Relaxed point defects in W4NiMo3S14 (R3)

Each is one defect in a periodic cell, named by the atoms that it adds and removes. Nearby atoms may have rearranged, and its site needn't be the most stable one. Unless it was free, the lattice is the bulk crystal's, which may come from another functional.

One interstitial H atom (HMo12Ni4S56W16, charge -1), loosely relaxed in r2SCAN+rVV10:
89
Lattice="0 9.7246 6.2801 8.4218 -4.8623 6.2801 8.4218 4.8623 -6.2801" pbc="T T T"
W 8.406 4.858 -6.255
Ni 8.413 4.861 -3.669
S 11.424 3.817 -1.568
S 7.813 7.989 -1.568
S 8.993 1.722 -1.524
S 5.995 2.732 -1.52
S 8.409 4.852 -1.541
S 5.411 5.911 -1.536
S 10.84 6.94 -1.547
W 8.413 -0.003 0.033
Mo 13.826 1.041 -0.007
Mo 2.406 2.057 -0.033
Mo 10.831 2.082 -0.003
W 7.791 3.113 0.023
Mo 4.824 4.156 0.013
Mo 13.224 4.159 -0.011
W 10.249 5.194 -0.004
W 7.216 6.283 0.002
W 4.209 7.289 0.012
W 12.627 7.294 0.01
Mo 9.617 8.343 -0.01
Mo 6.616 9.378 -0.013
Mo 9.007 11.446 -0.002
Mo 5.45 1.059 0.134
S 8.427 4.873 1.54
S 6.569 -0.395 1.642
S 14.968 -0.373 1.607
S 3.589 0.702 1.567
S 12.022 0.693 1.553
S 0.617 1.793 1.594
S 9.043 1.793 1.614
S 6.029 2.809 1.62
S 14.419 2.769 1.558
S 3.013 3.81 1.554
S 11.436 3.819 1.556
S 5.455 5.871 1.602
S 13.88 5.865 1.588
S 10.768 6.933 1.595
S 7.813 8.004 1.556
S 4.811 9.094 1.584
S 10.217 10.065 1.557
S 7.215 11.108 1.558
S 9.672 13.159 1.594
Ni 8.439 -0.014 2.616
Ni 4.193 7.305 2.602
Ni 12.636 7.302 2.596
S 3.451 10.392 4.548
S 8.984 -3.145 4.741
S 6.003 -2.093 4.713
S 11.451 -1.046 4.719
S 8.426 -0.013 4.73
S 5.401 1.058 4.728
S 10.854 2.06 4.722
S 7.808 3.118 4.685
S 13.217 4.144 4.723
S 4.781 4.154 4.726
S 1.788 5.208 4.707
S 10.215 5.203 4.672
S 7.202 6.264 4.693
S 15.637 6.251 4.709
S 4.207 7.296 4.727
S 12.628 7.295 4.718
S 1.177 8.352 4.74
S 9.602 8.372 4.722
S 15.05 9.369 4.736
S 12.021 10.427 4.709
S 6.599 9.41 4.771
Mo 9.614 3.468 6.235
Mo 6.621 4.512 6.247
W 11.992 5.538 6.247
Mo 9.009 6.593 6.236
W 7.78 -1.75 6.281
W 10.249 0.322 6.272
W 7.218 1.413 6.261
W 3.567 5.546 6.267
W 6.036 7.635 6.274
W 14.456 7.622 6.273
W 3.001 8.734 6.253
W 11.421 8.71 6.263
S 8.419 0.001 7.806
S 7.816 3.134 7.812
S 10.193 5.195 7.77
S 7.224 6.24 7.813
S 4.203 7.296 7.796
S 12.616 7.284 7.794
S 10.76 2.066 7.862
S 4.828 4.234 7.861
S 9.671 8.277 7.871
H 10.808 5.29 9.937

One interstitial H atom (HMo24Ni8S112W32, charge +1), loosely relaxed in r2SCAN+rVV10:
177
Lattice="-8.4218 4.8623 12.5602 -8.4218 -4.8623 -12.5602 0 -9.7246 12.5602" pbc="T T T"
Ni -8.51 -4.749 -9.906
H -9.401 -3.702 -9.521
S -8.411 -4.872 -7.776
W -8.419 -9.728 -6.264
W -9.051 -6.627 -6.271
W -6.576 -4.533 -6.271
W -9.622 -3.441 -6.258
W -12.631 -2.429 -6.253
W -4.205 -2.431 -6.262
S -7.8 -7.935 -4.677
S -8.414 -4.872 -4.735
S -11.387 -3.865 -4.664
S -6.069 -2.797 -4.673
Ni -8.422 -9.732 -3.682
Ni -12.639 -2.427 -3.668
Ni -4.201 -2.431 -3.681
S -8.425 -9.711 -1.563
S -5.994 -7.644 -1.552
S -9.03 -6.586 -1.573
S -6.624 -4.518 -1.575
S -9.624 -3.467 -1.569
S -4.219 -2.438 -1.562
S -7.225 -1.366 -1.551
S -12.054 -5.562 -1.541
S -12.637 -2.422 -1.544
W -9.05 -11.467 -0.03
W -6.592 -9.393 -0.02
W -9.629 -8.297 -0.014
W -12.637 -7.285 0.018
W -4.211 -7.297 0.012
Mo -7.224 -6.244 -0.015
Mo -10.225 -5.201 -0.01
W -13.268 -4.17 0.001
W -4.841 -4.185 -0.014
Mo -7.823 -3.126 -0.014
W -10.803 -2.091 -0.005
W -2.38 -2.119 -0.035
W -13.836 -0.982 -0.001
W -5.41 -1.007 -0.018
W -8.416 0.003 0.014
S -7.774 -12.761 1.534
S -8.425 -9.72 1.514
S -9.027 -6.586 1.549
S -6.625 -4.521 1.549
S -12.639 -2.415 1.528
S -4.211 -2.434 1.513
S -1.893 -0.385 1.537
S -11.385 -8.721 1.594
S -6.078 -7.663 1.589
S -12.02 -5.489 1.6
S -3.601 -5.501 1.592
S -9.615 -3.47 1.554
S -15.632 -1.382 1.581
S -7.167 -1.43 1.594
S -10.281 -0.359 1.597
Ni -12.634 -7.29 2.604
Ni -4.214 -7.299 2.6
Ni -8.415 0.003 2.601
S -5.991 -12.511 4.743
S -9.023 -11.461 4.734
S -12.042 -10.438 4.741
S -6.62 -9.385 4.714
S -9.618 -8.339 4.714
S -12.63 -7.294 4.731
S -4.212 -7.295 4.728
S -7.224 -6.233 4.733
S -10.202 -5.217 4.733
S -1.783 -5.216 4.734
S -13.234 -4.162 4.71
S -4.813 -4.164 4.71
S -16.256 -3.144 4.738
S -7.833 -3.143 4.732
S -10.827 -2.088 4.708
S -2.409 -2.087 4.72
S -13.826 -1.044 4.715
S -5.404 -1.042 4.714
S -8.417 0.001 4.728
S -11.432 1.063 4.733
S -3.006 1.063 4.756
Mo -7.214 -11.11 6.279
Mo -10.22 -10.07 6.28
W -13.26 -9.045 6.274
W -4.837 -9.046 6.273
Mo -7.821 -7.994 6.271
W -10.8 -6.962 6.273
W -2.379 -6.963 6.268
W -13.834 -5.872 6.271
W -5.413 -5.872 6.271
W -8.419 -4.863 6.296
Mo -11.429 -3.814 6.268
Mo -3.01 -3.816 6.272
Mo -14.429 -2.779 6.273
Mo -6.008 -2.777 6.27
W -9.047 -1.751 6.27
Mo -12.029 -0.7 6.269
Mo -3.612 -0.7 6.283
W -6.588 0.333 6.274
W -9.62 1.423 6.269
S -6.619 -9.38 7.838
S -9.614 -8.334 7.838
S -12.632 -7.293 7.805
S -4.21 -7.293 7.803
S -13.231 -4.161 7.833
S -4.815 -4.16 7.833
S -10.829 -2.091 7.832
S -2.416 -2.098 7.845
S -13.814 -1.051 7.842
S -5.408 -1.047 7.838
S -8.421 0 7.804
S -9.02 -11.445 7.851
S -12.018 -10.356 7.883
S -3.589 -10.357 7.874
S -15.592 -6.3 7.873
S -7.17 -6.295 7.877
S -10.285 -5.228 7.876
S -1.865 -5.233 7.873
S -7.805 -3.065 7.875
S -11.376 0.997 7.875
S -6.078 2.066 7.879
Ni -8.42 -4.862 8.882
S -10.198 -10.078 11.011
S -1.792 -10.082 10.987
S -13.221 -9.031 10.968
S -4.822 -9.022 10.975
S -16.255 -7.991 10.983
S -7.835 -8.002 11.008
S -10.822 -6.948 10.98
S -2.415 -6.94 10.97
S -13.822 -5.894 10.969
S -5.412 -5.895 10.983
S -8.42 -4.859 11.006
S -11.431 -3.796 11.006
S -3.02 -3.788 11.008
S -5.997 -2.775 11.015
S -9.023 -1.734 10.987
S -12.049 -0.715 11.009
S -6.627 0.357 11.001
S -9.613 1.376 10.972
S -7.221 3.495 11.014
W -0.008 -9.71 12.543
Mo -11.424 -8.674 12.542
Mo -3.013 -8.673 12.528
Mo -14.412 -7.64 12.516
Mo -6.008 -7.633 12.54
W -9.047 -6.611 12.548
Mo -12.03 -5.56 12.537
Mo -3.615 -5.553 12.542
W -9.624 -3.439 12.55
Mo -10.223 -0.35 12.546
W -6.593 -4.523 12.551
Mo -7.227 -1.375 12.553
Mo -7.848 1.745 12.561
S -13.225 -8.999 14.109
S -4.815 -9.015 14.1
S -2.408 -6.956 14.093
S -10.831 -6.948 14.106
S -13.821 -5.908 14.094
S -5.405 -5.903 14.108
S -8.423 -4.861 14.084
S -9.03 -1.728 14.114
S -6.634 0.352 14.116
S -9.634 1.38 14.114
S -7.802 -7.924 14.152
S -11.384 -3.867 14.152
S -6.079 -2.792 14.158
S -5.987 -7.647 17.298
S -9.021 -6.594 17.266
S -12.046 -5.574 17.293
S -6.616 -4.519 17.267
S -9.619 -3.474 17.265
S -7.222 -1.368 17.291
Mo -7.219 -6.244 18.828
Mo -10.218 -5.208 18.825
Mo -7.822 -3.131 18.825
S -9.023 -6.588 20.39
S -6.624 -4.52 20.392
S -9.614 -3.476 20.389

One interstitial H atom (HMo24Ni8S112W32, atomic moments summing to 0.8 μB), loosely relaxed in r2SCAN+rVV10:
177
Lattice="-8.4218 4.8623 12.5602 -8.4218 -4.8623 -12.5602 0 -9.7246 12.5602" pbc="T T T"
Ni -8.552 -4.697 -9.91
S -8.413 -4.872 -7.779
W -8.418 -9.729 -6.26
W -9.046 -6.62 -6.258
W -6.584 -4.536 -6.26
W -9.616 -3.448 -6.252
W -4.204 -2.432 -6.26
W -12.626 -2.433 -6.249
S -7.795 -7.936 -4.672
S -8.413 -4.872 -4.716
S -11.387 -3.868 -4.66
S -6.069 -2.796 -4.672
Ni -8.419 -9.734 -3.68
Ni -12.638 -2.428 -3.665
Ni -4.201 -2.431 -3.682
S -8.424 -9.712 -1.56
S -5.994 -7.639 -1.552
S -9.029 -6.587 -1.572
S -6.626 -4.516 -1.575
S -9.627 -3.468 -1.566
S -4.226 -2.437 -1.564
S -12.053 -5.564 -1.539
S -12.641 -2.424 -1.54
S -7.229 -1.366 -1.55
W -9.046 -11.471 -0.025
W -6.588 -9.391 -0.023
W -9.628 -8.297 -0.013
W -12.633 -7.289 0.02
W -4.209 -7.292 0.011
Mo -7.223 -6.24 -0.015
Mo -10.224 -5.203 -0.008
W -13.266 -4.174 0.004
W -4.843 -4.182 -0.014
Mo -7.826 -3.126 -0.012
W -10.808 -2.093 -0.001
W -2.395 -2.111 -0.041
W -13.845 -1 0.002
W -5.414 -1.008 -0.017
W -8.422 0.003 0.015
S -7.767 -12.759 1.535
S -8.42 -9.719 1.514
S -12.642 -2.42 1.537
S -4.214 -2.432 1.516
S -1.894 -0.39 1.538
S -11.382 -8.729 1.594
S -6.076 -7.661 1.588
S -9.026 -6.588 1.551
S -12.018 -5.494 1.603
S -3.598 -5.497 1.591
S -6.625 -4.519 1.552
S -9.617 -3.471 1.557
S -15.64 -1.376 1.597
S -7.171 -1.429 1.594
S -10.288 -0.358 1.596
Ni -12.63 -7.296 2.605
Ni -4.212 -7.296 2.599
Ni -8.421 0.003 2.602
H -9.501 -13.295 2.995
S -5.995 -12.517 4.748
S -9.023 -11.471 4.735
S -12.039 -10.442 4.743
S -6.621 -9.388 4.715
S -9.617 -8.344 4.715
S -12.629 -7.296 4.731
S -4.21 -7.295 4.726
S -7.221 -6.233 4.733
S -10.2 -5.219 4.734
S -1.779 -5.214 4.736
S -13.232 -4.163 4.713
S -4.81 -4.163 4.71
S -16.254 -3.139 4.747
S -7.831 -3.143 4.733
S -10.827 -2.088 4.709
S -2.4 -2.086 4.726
S -13.83 -1.042 4.722
S -5.399 -1.042 4.716
S -8.416 0 4.728
S -11.433 1.062 4.733
S -2.997 1.059 4.758
Mo -7.216 -11.112 6.283
Mo -10.218 -10.073 6.285
W -13.257 -9.046 6.274
W -4.836 -9.046 6.272
Mo -7.82 -7.994 6.272
W -10.798 -6.964 6.274
W -2.378 -6.964 6.269
W -13.831 -5.873 6.273
W -5.41 -5.873 6.271
W -8.417 -4.863 6.297
Mo -11.426 -3.815 6.269
Mo -3.01 -3.819 6.276
Mo -14.425 -2.78 6.279
Mo -6.006 -2.779 6.271
W -9.045 -1.752 6.271
Mo -12.027 -0.7 6.273
Mo -3.609 -0.703 6.289
W -6.586 0.331 6.275
W -9.619 1.422 6.269
S -6.618 -9.38 7.839
S -9.612 -8.335 7.84
S -12.63 -7.295 7.807
S -4.208 -7.294 7.804
S -13.227 -4.163 7.836
S -4.814 -4.161 7.836
S -10.827 -2.092 7.833
S -13.811 -1.053 7.847
S -5.408 -1.048 7.841
S -8.42 -0.001 7.804
S -9.019 -11.447 7.856
S -12.017 -10.358 7.885
S -3.589 -10.357 7.875
S -15.589 -6.301 7.876
S -7.169 -6.295 7.877
S -10.282 -5.23 7.876
S -1.863 -5.234 7.877
S -7.803 -3.065 7.876
S -2.415 -2.1 7.851
S -11.374 0.997 7.877
S -6.076 2.065 7.881
Ni -8.418 -4.863 8.883
S -10.204 -10.081 11.013
S -1.792 -10.079 10.984
S -13.228 -9.037 10.972
S -4.824 -9.022 10.977
S -16.259 -7.992 10.979
S -7.838 -8.003 11.009
S -10.824 -6.948 10.98
S -2.413 -6.944 10.971
S -13.818 -5.883 10.958
S -5.413 -5.898 10.982
S -8.419 -4.859 11.008
S -11.428 -3.791 11.005
S -3.017 -3.788 11.007
S -5.994 -2.776 11.018
S -9.018 -1.731 10.988
S -12.048 -0.71 11.009
S -6.623 0.355 11.002
S -9.609 1.38 10.977
S -7.226 3.499 11.019
Mo -11.43 -8.674 12.539
Mo -3.013 -8.679 12.531
Mo -14.415 -7.621 12.501
Mo -6.012 -7.635 12.541
W -9.049 -6.611 12.548
Mo -12.031 -5.555 12.533
Mo -3.614 -5.554 12.53
W -9.622 -3.437 12.55
Mo -10.22 -0.347 12.543
W -0.011 -9.706 12.551
W -6.592 -4.525 12.551
Mo -7.224 -1.375 12.556
Mo -7.829 1.745 12.562
S -13.239 -8.998 14.096
S -4.817 -9.017 14.102
S -2.402 -6.961 14.099
S -10.836 -6.947 14.103
S -13.821 -5.904 14.094
S -5.399 -5.905 14.107
S -8.422 -4.861 14.084
S -9.028 -1.725 14.115
S -6.63 0.351 14.125
S -9.632 1.39 14.103
S -7.805 -7.924 14.153
S -11.383 -3.864 14.151
S -6.075 -2.795 14.16
S -5.983 -7.65 17.299
S -9.02 -6.595 17.267
S -12.047 -5.577 17.292
S -6.613 -4.52 17.268
S -9.617 -3.474 17.265
S -7.22 -1.367 17.292
Mo -7.217 -6.246 18.828
Mo -10.217 -5.209 18.825
Mo -7.82 -3.131 18.825
S -9.021 -6.589 20.39
S -6.622 -4.522 20.392
S -9.612 -3.478 20.389
